Relaxed structures from a DFT study of the reaction Zn(CH3)2(g) → ZnCH3* + CH3* (dissociative adsorption; ZnCH3 goes to the P atom and CH3 to the In atom) at two top atoms that surface each other across a trough (bare In and bare P) on clean InP(110)

They can include metastable forms and reference structures, such as a clean host or a free molecule. Learned potentials proposed many of the starting structures, and made any amorphous part.

A slab (C2H18In30P30Zn), relaxed in r2SCAN+rVV10 with the first 24 atoms held:
81
Lattice="12.4857 0 0 0 11.7716 0 0 0 27.5" pbc="T T F"
H 0 1.01 6
H 4.162 1.01 6
H 8.324 1.01 6
H 0 6.896 6
H 4.162 6.896 6
H 8.324 6.896 6
H 2.081 3.589 6.261
H 6.243 3.589 6.261
H 10.405 3.589 6.261
H 2.081 9.475 6.261
H 6.243 9.475 6.261
H 10.405 9.475 6.261
In 0 0 7.429
In 4.162 0 7.429
In 8.324 0 7.429
P 2.081 4.414 7.429
P 6.243 4.414 7.429
P 10.405 4.414 7.429
In 0 5.886 7.429
In 4.162 5.886 7.429
In 8.324 5.886 7.429
P 2.081 10.3 7.429
P 6.243 10.3 7.429
P 10.405 10.3 7.429
P 0 1.392 9.531
P 4.158 1.399 9.527
P 8.329 1.398 9.528
In 2.077 2.87 9.483
In 6.243 2.866 9.481
In 10.41 2.871 9.484
P 0.001 7.268 9.542
P 4.16 7.27 9.535
P 8.327 7.27 9.536
In 2.079 8.749 9.481
In 6.244 8.738 9.462
In 10.408 8.749 9.481
P 6.244 10.236 11.538
P 2.081 4.285 11.611
P 6.244 4.288 11.601
P 10.407 4.286 11.611
In 0.001 5.773 11.591
In 4.158 5.764 11.575
In 8.33 5.765 11.575
P 2.073 10.199 11.594
P 10.415 10.199 11.594
In 0.001 11.702 11.595
In 4.143 11.693 11.577
In 8.345 11.693 11.578
P 4.165 7.269 13.627
P 8.324 7.269 13.627
In 6.244 8.727 13.591
P 0.002 1.434 13.68
P 4.171 1.38 13.686
P 8.318 1.381 13.686
P 0.002 7.268 13.67
In 2.084 8.735 13.723
In 10.405 8.735 13.723
In 2.107 2.901 13.808
In 6.245 2.887 13.779
In 10.384 2.901 13.809
In 4.105 11.239 15.311
In 8.381 11.239 15.311
In 0.001 11.294 15.299
In 0.003 5.398 15.371
In 4.223 5.543 15.485
In 8.268 5.54 15.482
P 6.244 9.995 15.856
P 6.245 4.134 15.978
P 2.12 4.215 16.002
P 10.371 4.215 16.001
P 2.047 10.002 15.971
P 10.44 10.002 15.971
H 3.509 7.599 16.976
H 8.98 7.597 16.977
Zn 6.246 7.723 16.951
C 4.389 7.293 17.551
C 8.1 7.291 17.552
H 4.203 6.328 18.035
H 8.285 6.323 18.03
H 4.395 8.016 18.383
H 8.098 8.008 18.388

A slab (C2H18In30P30Zn), relaxed in r2SCAN+rVV10 with the first 24 atoms held:
81
Lattice="12.4857 0 0 0 11.7716 0 0 0 27.5" pbc="T T F"
H 0 1.01 6
H 4.162 1.01 6
H 8.324 1.01 6
H 0 6.896 6
H 4.162 6.896 6
H 8.324 6.896 6
H 2.081 3.589 6.261
H 6.243 3.589 6.261
H 10.405 3.589 6.261
H 2.081 9.475 6.261
H 6.243 9.475 6.261
H 10.405 9.475 6.261
In 0 0 7.429
In 4.162 0 7.429
In 8.324 0 7.429
P 2.081 4.414 7.429
P 6.243 4.414 7.429
P 10.405 4.414 7.429
In 0 5.886 7.429
In 4.162 5.886 7.429
In 8.324 5.886 7.429
P 2.081 10.3 7.429
P 6.243 10.3 7.429
P 10.405 10.3 7.429
P 4.162 1.398 9.525
P 8.326 1.389 9.533
P 12.483 1.389 9.533
In 2.076 2.867 9.48
In 6.248 2.868 9.481
In 10.405 2.869 9.482
P -0.001 7.279 9.534
P 4.162 7.273 9.531
P 8.324 7.278 9.533
In 2.084 8.748 9.477
In 6.24 8.748 9.477
In 10.404 8.752 9.479
P 2.076 4.309 11.588
P 6.251 4.31 11.591
P 10.405 4.308 11.598
In -0.001 5.795 11.584
In 4.164 5.781 11.578
In 8.326 5.797 11.586
P 2.083 10.189 11.592
P 6.241 10.187 11.594
P 10.402 10.184 11.599
In 4.164 11.674 11.562
In 8.322 11.673 11.58
In 12.483 11.666 11.576
P 4.165 1.438 13.616
P 0.004 1.391 13.652
P 8.313 1.397 13.659
In 2.074 2.893 13.749
In 10.402 2.86 13.743
P 4.165 7.236 13.658
P 0.006 7.274 13.681
P 8.318 7.28 13.68
In 2.108 8.727 13.723
In 6.22 8.74 13.737
In 10.407 8.745 13.749
In 6.246 2.908 13.763
In -0.001 5.365 15.332
In 8.314 5.381 15.341
In 8.337 11.285 15.322
In 12.464 11.294 15.329
In 4.191 11.353 15.277
In 4.148 5.481 15.509
P 2.114 10.085 15.915
P 2.068 4.118 15.977
P 6.241 4.144 15.995
P 10.397 4.133 15.969
P 10.406 10.025 15.984
P 6.231 10.062 15.953
H 4.757 7.514 16.703
H 2.982 7.106 16.965
C 3.945 7.348 17.419
Zn 3.698 9.207 18.045
H 4.225 6.649 18.206
H 4.223 11.638 18.561
C 3.727 10.825 19.099
H 2.709 11.15 19.325
H 4.261 10.683 20.04

A slab (C2H18In30P30Zn), relaxed in r2SCAN+rVV10 with the first 24 atoms held:
81
Lattice="12.4857 0 0 0 11.7716 0 0 0 27.5" pbc="T T F"
H 0 1.01 6
H 4.162 1.01 6
H 8.324 1.01 6
H 0 6.896 6
H 4.162 6.896 6
H 8.324 6.896 6
H 2.081 3.589 6.261
H 6.243 3.589 6.261
H 10.405 3.589 6.261
H 2.081 9.475 6.261
H 6.243 9.475 6.261
H 10.405 9.475 6.261
In 0 0 7.429
In 4.162 0 7.429
In 8.324 0 7.429
P 2.081 4.414 7.429
P 6.243 4.414 7.429
P 10.405 4.414 7.429
In 0 5.886 7.429
In 4.162 5.886 7.429
In 8.324 5.886 7.429
P 2.081 10.3 7.429
P 6.243 10.3 7.429
P 10.405 10.3 7.429
P -0.001 1.393 9.53
P 4.162 1.392 9.532
P 8.325 1.394 9.53
In 2.081 2.867 9.48
In 6.242 2.867 9.48
In 10.405 2.868 9.48
P 0 7.275 9.533
P 4.162 7.274 9.532
P 8.323 7.275 9.533
In 2.082 8.749 9.479
In 6.242 8.749 9.478
In 10.404 8.749 9.478
P 2.081 4.302 11.597
P 6.242 4.301 11.598
P 10.404 4.304 11.598
In 0 5.787 11.58
In 4.162 5.784 11.579
In 8.322 5.787 11.581
P 2.077 10.194 11.589
P 6.246 10.195 11.588
P 10.404 10.186 11.592
In 4.161 11.673 11.577
In 8.328 11.676 11.574
In 12.481 11.674 11.574
P 4.162 7.304 13.632
P -0.001 1.388 13.659
P 4.162 1.383 13.667
P 8.323 1.388 13.66
In 2.085 2.859 13.743
In 6.239 2.861 13.747
In 10.404 2.861 13.747
P 0.001 7.279 13.664
P 8.322 7.278 13.665
In 2.076 8.764 13.743
In 6.247 8.765 13.739
In 10.404 8.751 13.745
In 8.325 5.39 15.331
In 12.482 5.391 15.328
In 4.159 11.269 15.333
In 8.326 11.273 15.323
In 12.482 11.274 15.322
In 4.164 5.523 15.395
P 2.092 4.158 15.937
P 6.232 4.156 15.944
P 10.405 4.143 15.974
P 2.075 10.028 15.977
P 6.244 10.029 15.975
P 10.404 10.027 15.973
H 4.443 7.353 16.944
C 4.108 6.751 17.801
H 3.11 7.12 18.046
Zn 4.109 4.795 18.145
H 4.289 2.311 18.323
H 4.802 7.064 18.591
C 4.091 3.102 19.049
H 3.116 2.914 19.504
H 4.855 3.05 19.827
